Relaxed structures: CaIrAl4Si2

One point defect at a time was put into CaIrAl4Si2: Si-on-Al antisite; Ir-on-Al antisite. The perfect cell has 32 atoms. Its lattice was held, and the atoms relaxed.

A neutral Si-on-Al antisite in CaIrAl4Si2 (P4/mmm), 32-atom cell, relaxed in r2SCAN:
32
Lattice="0 8.2818 0 -8.2818 0 0 4.1409 4.1409 8.3799" pbc="T T T"
Ca 0 4.139 0.02
Ca 0 8.283 0.02
Ca -4.141 4.134 0.057
Ca -4.141 8.289 0.057
Si -6.226 2.07 1.195
Si -2.056 2.07 1.195
Si -6.207 6.211 1.173
Si -2.075 6.211 1.173
Al -4.141 2.07 2.806
Si 0 2.07 2.805
Al -6.191 4.147 2.777
Al -2.09 4.147 2.777
Al -4.141 6.211 2.793
Al 0 6.211 2.768
Al -6.191 8.276 2.777
Al -2.09 8.276 2.777
Ir 0 4.092 4.13
Ir 0 8.331 4.13
Ir -4.141 4.142 4.195
Ir -4.141 8.281 4.195
Al 0 6.211 5.532
Al -2.06 4.14 5.587
Al 2.06 4.14 5.587
Al -4.141 6.211 5.607
Al -2.06 8.283 5.587
Al 2.06 8.283 5.587
Al -4.141 10.352 5.607
Al 0 10.352 5.607
Si -2.065 6.211 7.199
Si 2.065 6.211 7.199
Si -2.068 10.352 7.199
Si 2.068 10.352 7.199

A neutral Si-on-Al antisite in CaIrAl4Si2 (P4/mmm), 32-atom cell, relaxed in PBEsol:
32
Lattice="0 8.2486 0 -8.2486 0 0 4.1243 4.1243 8.3713" pbc="T T T"
Ca 0 4.121 0.01
Ca 0 8.252 0.01
Ca -4.124 4.113 0.054
Ca -4.124 8.26 0.054
Si -6.205 2.062 1.193
Si -2.044 2.062 1.193
Si -6.181 6.186 1.169
Si -2.067 6.186 1.169
Al -4.124 2.062 2.791
Si 0 2.062 2.787
Al -6.167 4.129 2.766
Al -2.082 4.129 2.766
Al -4.124 6.186 2.785
Al 0 6.186 2.759
Al -6.167 8.244 2.766
Al -2.082 8.244 2.766
Ir 0 4.076 4.127
Ir 0 8.297 4.127
Ir -4.124 4.126 4.194
Ir -4.124 8.247 4.194
Al 0 6.186 5.536
Al -2.05 4.123 5.59
Al 2.05 4.123 5.59
Al -4.124 6.186 5.613
Al -2.05 8.25 5.59
Al 2.05 8.25 5.59
Al -4.124 10.311 5.608
Al 0 10.311 5.609
Si -2.054 6.186 7.198
Si 2.054 6.186 7.198
Si -2.059 10.311 7.196
Si 2.059 10.311 7.196

A neutral Ir-on-Al antisite in CaIrAl4Si2 (P4/mmm), 32-atom cell, relaxed in r2SCAN:
32
Lattice="0 8.2818 0 -8.2818 0 0 4.1409 4.1409 8.3799" pbc="T T T"
Ca -4.141 4.135 0.053
Ca -4.141 8.288 0.053
Si -6.292 2.07 1.188
Si -1.99 2.07 1.188
Si -6.225 6.211 1.227
Si -2.057 6.211 1.227
Ir 0 2.07 2.448
Al -4.141 2.07 2.712
Al -6.268 4.059 2.783
Al -2.014 4.059 2.783
Al -4.141 6.211 2.778
Al -6.268 8.363 2.783
Al -2.014 8.363 2.783
Al 0 6.211 2.86
Ir -4.141 4.126 4.178
Ir -4.141 8.297 4.178
Ir 0 4.129 4.265
Ir 0 8.294 4.265
Al -2.079 4.149 5.608
Al 2.079 4.149 5.608
Al -4.141 6.211 5.579
Al 0 6.211 5.596
Al -2.079 8.273 5.608
Al 2.079 8.273 5.608
Al -4.141 10.352 5.593
Al 0 10.352 5.603
Si -2.079 6.211 7.199
Si 2.079 6.211 7.199
Si -2.081 10.352 7.226
Si 2.081 10.352 7.226
Ca -4.141 4.133 8.339
Ca -4.141 8.29 8.339

A neutral Ir-on-Al antisite in CaIrAl4Si2 (P4/mmm), 32-atom cell, relaxed in PBEsol:
32
Lattice="0 8.2486 0 -8.2486 0 0 4.1243 4.1243 8.3713" pbc="T T T"
Ca -4.124 4.12 0.047
Ca -4.124 8.253 0.047
Si -6.272 2.062 1.172
Si -1.976 2.062 1.172
Si -6.209 6.186 1.224
Si -2.04 6.186 1.224
Ir 0 2.062 2.447
Al -4.124 2.062 2.689
Al -6.253 4.036 2.775
Al -1.995 4.036 2.775
Al -4.124 6.186 2.762
Al -6.253 8.337 2.775
Al -1.995 8.337 2.775
Al 0 6.186 2.862
Ir -4.124 4.108 4.164
Ir -4.124 8.265 4.164
Ir 0 4.109 4.273
Ir 0 8.264 4.273
Al -2.076 4.131 5.611
Al 2.076 4.131 5.611
Al -4.124 6.186 5.571
Al 0 6.186 5.608
Al -2.076 8.242 5.611
Al 2.076 8.242 5.611
Al -4.124 10.311 5.587
Al 0 10.311 5.608
Si -2.077 6.186 7.194
Si 2.077 6.186 7.194
Si -2.075 10.311 7.226
Si 2.075 10.311 7.226
Ca -4.124 4.115 8.331
Ca -4.124 8.258 8.331
